Relaxed structures: I4/mcm Ta2Si(101) on Fm-3m LaTe(100)

6 cells of Ta2Si(101) on 7 of LaTe(100), with [11-1] along [01-3]; the film is strained by +3.1% and −3.4% in the plane and +0.2% along its normal. The learned potential PET-MAD placed the film on the substrate, for up to three pairs of terminations. DFT then relaxed up to 6 Å on each side of the interface, with the rest of the substrate held and the rest of the film rigid, and the same atoms of each slab alone.

The interface (28 La, 36 Si, 72 Ta and 28 Te atoms), relaxed in r2SCAN+rVV10:
164
Lattice="4.5725 9.1449 0 -13.7174 4.5725 0 0 0 35.84" pbc="T T F"
Te -9.13 4.565 6.672
Te -4.557 4.565 6.672
Te 0.015 4.565 6.672
Te -9.13 9.137 6.672
Te -4.557 9.137 6.672
Te 0.015 9.137 6.672
Te -9.13 13.71 6.672
La -6.843 2.28 7.084
La -2.271 2.28 7.084
La -11.416 6.853 7.084
La -6.843 6.853 7.084
La -2.271 6.853 7.084
La 2.302 6.853 7.084
La -6.843 11.425 7.084
La -9.137 4.566 10.004
La -4.565 4.566 10.004
La 0.008 4.566 10.004
La -9.137 9.139 10.004
La -4.565 9.139 10.004
La 0.008 9.139 10.004
La -9.137 13.711 10.004
Te -2.278 2.281 10.159
Te -11.423 6.853 10.159
Te -6.85 6.853 10.159
Te -2.278 6.853 10.159
Te 2.295 6.853 10.159
Te -6.85 11.426 10.159
Te -2.278 11.426 10.159
Te -9.168 4.538 13.242
La -6.839 6.8 13.229
Te -9.112 9.133 13.233
La -2.272 11.416 13.249
La 2.311 6.862 13.281
Te 0.018 9.133 13.259
La -2.249 2.282 13.399
Te -4.543 4.54 13.419
Te -13.679 4.585 13.37
Te 0.031 4.575 13.426
La -2.277 6.836 13.406
La -11.399 6.869 13.445
Te -4.576 9.115 13.358
La -6.878 11.414 13.476
Te -6.99 6.736 16.28
Te -2.304 11.067 16.302
Te 2.43 7.087 16.398
La -8.927 4.234 16.491
La -9.195 9.078 16.466
La 0.061 9.137 16.53
Te -2.344 6.759 16.749
La -0.069 0.29 16.793
Te -2.246 2.506 16.752
Te -11.095 6.63 16.761
La -4.857 9.093 16.76
Te -7.074 11.489 16.814
La 0.511 4.67 16.88
La -4.848 4.382 16.981
Ta 1.92 7.918 19.137
Ta -1.962 11.106 19.101
Ta -0.62 3.257 19.19
Ta -10.424 4.948 19.217
Ta -4.028 6.705 19.173
Ta -7.767 9.704 19.189
Si -10.368 10.231 19.243
Si -6.556 7.351 19.305
Si -0.534 8.84 19.346
Si -4.465 11.855 19.269
Si -2.926 4.34 19.385
Si -12.844 5.737 19.407
Ta -3.357 1.698 19.577
Ta -11.084 7.73 19.643
Ta -7.246 4.735 19.739
Ta -1.097 6.254 19.656
Ta -8.715 12.31 19.74
Ta -4.852 9.333 19.91
Ta 1.239 5.327 20.884
Ta -8.684 6.876 20.933
Ta -1.121 0.715 20.972
Ta -4.909 3.808 20.955
Ta -2.533 8.379 21.034
Ta -6.397 11.436 21.071
Si 0.692 2.749 21.334
Si -9.203 4.286 21.348
Si -3.088 5.797 21.347
Si 3.003 7.287 21.334
Si -0.782 10.385 21.291
Si -6.906 8.815 21.392
Ta -1.664 3.722 21.685
Ta -11.574 5.251 21.688
Ta -5.438 6.781 21.703
Ta 0.643 8.287 21.658
Ta -9.26 9.794 21.665
Ta -3.162 11.385 21.654
Ta -3.359 1.784 22.902
Ta -7.167 4.855 22.925
Ta -1.062 6.368 22.917
Ta -10.983 7.893 22.926
Ta -4.867 9.428 22.937
Ta -8.705 12.444 22.929
Si -5.721 2.754 23.273
Si 0.373 4.277 23.26
Si -9.533 5.811 23.267
Si -3.427 7.325 23.3
Si 2.653 8.829 23.28
Si -7.251 10.361 23.307
Ta -0.19 1.716 23.591
Ta -3.996 4.769 23.589
Ta 2.096 6.275 23.594
Ta -7.809 7.806 23.617
Ta -1.694 9.353 23.592
Ta -5.506 12.404 23.616
Ta -1.682 3.832 24.88
Ta -11.589 5.356 24.88
Ta -5.492 6.88 24.88
Ta 0.604 8.404 24.88
Ta -9.303 9.928 24.88
Ta -3.206 11.453 24.88
Si -2.2 1.259 25.221
Si -6.011 4.308 25.221
Si 0.086 5.832 25.221
Si -9.821 7.356 25.221
Si -3.724 8.88 25.221
Si -7.535 11.928 25.221
Ta -4.58 2.193 25.605
Ta 1.517 3.718 25.605
Ta -8.39 5.242 25.605
Ta -2.294 6.766 25.605
Ta 3.803 8.29 25.605
Ta -6.104 9.814 25.605
Ta -0.169 1.793 26.83
Ta -3.979 4.841 26.83
Ta 2.118 6.365 26.83
Ta -7.789 7.889 26.83
Ta -1.693 9.414 26.83
Ta -5.503 12.462 26.83
Si -2.53 2.789 27.135
Si -12.437 4.314 27.135
Si -6.34 5.838 27.135
Si -0.243 7.362 27.135
Si -10.15 8.886 27.135
Si -4.054 10.41 27.135
Ta -6.829 3.235 27.513
Ta -0.732 4.76 27.513
Ta -10.639 6.284 27.513
Ta -4.542 7.808 27.513
Ta 1.554 9.332 27.513
Ta -8.353 10.856 27.513
Ta -4.526 2.259 28.69
Ta 1.57 3.783 28.69
Ta -8.337 5.307 28.69
Ta -2.24 6.831 28.69
Ta 3.857 8.356 28.69
Ta -6.051 9.88 28.69
Ta -1.365 2.018 29.242
Ta -5.176 5.067 29.242
Ta 0.921 6.591 29.242
Ta -8.986 8.115 29.242
Ta -2.889 9.639 29.242
Ta -6.7 12.687 29.242
Si -2.748 4.264 29.288
Si -12.655 5.788 29.288
Si -6.558 7.313 29.288
Si -0.462 8.837 29.288
Si -10.369 10.361 29.288
Si -4.272 11.885 29.288

The strained slab of I4/mcm Ta2Si(101) alone (36 Si and 72 Ta atoms), relaxed in r2SCAN+rVV10:
108
Lattice="4.5725 9.1449 0 -13.7174 4.5725 0 0 0 24" pbc="T T F"
Ta -0.377 3.432 6.975
Si -2.828 4.204 6.956
Ta -10.284 4.956 6.975
Si -12.735 5.729 6.956
Ta -4.187 6.48 6.975
Si -6.638 7.253 6.956
Ta 1.911 8.005 6.975
Si -0.541 8.777 6.956
Ta -7.999 9.527 6.975
Si -10.449 10.301 6.956
Ta -1.901 11.052 6.975
Si -4.352 11.825 6.956
Ta -3.388 1.653 7.497
Ta -7.199 4.701 7.497
Ta -1.102 6.225 7.497
Ta -11.009 7.75 7.497
Ta -4.913 9.273 7.497
Ta -8.723 12.322 7.497
Ta -1.045 0.715 8.707
Ta -4.856 3.763 8.707
Ta 1.241 5.287 8.707
Ta -8.666 6.811 8.707
Ta -2.569 8.335 8.707
Ta -6.38 11.384 8.707
Si 0.751 2.698 9.102
Si -9.156 4.222 9.103
Si -3.06 5.746 9.103
Si 3.037 7.271 9.103
Si -6.87 8.795 9.102
Si -0.773 10.319 9.103
Ta -1.609 3.688 9.382
Ta -11.516 5.212 9.382
Ta -5.419 6.736 9.382
Ta 0.678 8.26 9.382
Ta -9.23 9.784 9.382
Ta -3.133 11.308 9.382
Ta -3.314 1.766 10.673
Ta -7.124 4.814 10.673
Ta -1.028 6.338 10.673
Ta -10.935 7.863 10.673
Ta -4.838 9.387 10.673
Ta -8.649 12.435 10.673
Si -5.698 2.704 11.016
Si 0.399 4.228 11.016
Si -9.508 5.752 11.016
Si -3.412 7.277 11.016
Si 2.685 8.801 11.016
Si -7.222 10.325 11.016
Ta -0.151 1.67 11.342
Ta -3.962 4.719 11.342
Ta 2.135 6.243 11.342
Ta -7.772 7.767 11.342
Ta -1.676 9.291 11.342
Ta -5.486 12.339 11.342
Ta -1.652 3.784 12.623
Ta -11.559 5.308 12.623
Ta -5.462 6.832 12.623
Ta 0.634 8.356 12.623
Ta -9.273 9.88 12.623
Ta -3.176 11.404 12.623
Si -2.17 1.211 12.964
Si -5.981 4.259 12.964
Si 0.116 5.784 12.964
Si -9.791 7.308 12.964
Si -3.694 8.832 12.964
Si -7.505 11.88 12.964
Ta -4.55 2.145 13.347
Ta 1.547 3.669 13.347
Ta -8.361 5.194 13.347
Ta -2.264 6.718 13.347
Ta 3.833 8.242 13.347
Ta -6.074 9.766 13.347
Ta -0.139 1.745 14.572
Ta -3.949 4.793 14.572
Ta 2.148 6.317 14.572
Ta -7.759 7.841 14.572
Ta -1.663 9.365 14.572
Ta -5.473 12.414 14.572
Si -2.5 2.741 14.878
Si -12.407 4.265 14.878
Si -6.31 5.79 14.878
Si -0.213 7.314 14.878
Si -10.12 8.838 14.878
Si -4.024 10.362 14.878
Ta -6.799 3.187 15.255
Ta -0.702 4.711 15.255
Ta -10.609 6.236 15.255
Ta -4.513 7.76 15.255
Ta 1.584 9.284 15.255
Ta -8.323 10.808 15.255
Ta -4.496 2.211 16.433
Ta 1.6 3.735 16.433
Ta -8.307 5.259 16.433
Ta -2.21 6.783 16.433
Ta 3.887 8.307 16.433
Ta -6.021 9.832 16.433
Ta -1.335 1.97 16.985
Si -2.718 4.216 17.031
Ta -5.145 5.018 16.985
Si -12.625 5.74 17.031
Ta 0.951 6.543 16.985
Si -6.528 7.264 17.031
Ta -8.956 8.067 16.985
Si -0.432 8.789 17.031
Ta -2.859 9.591 16.985
Si -10.339 10.313 17.031
Si -4.242 11.837 17.031
Ta -6.67 12.639 16.985
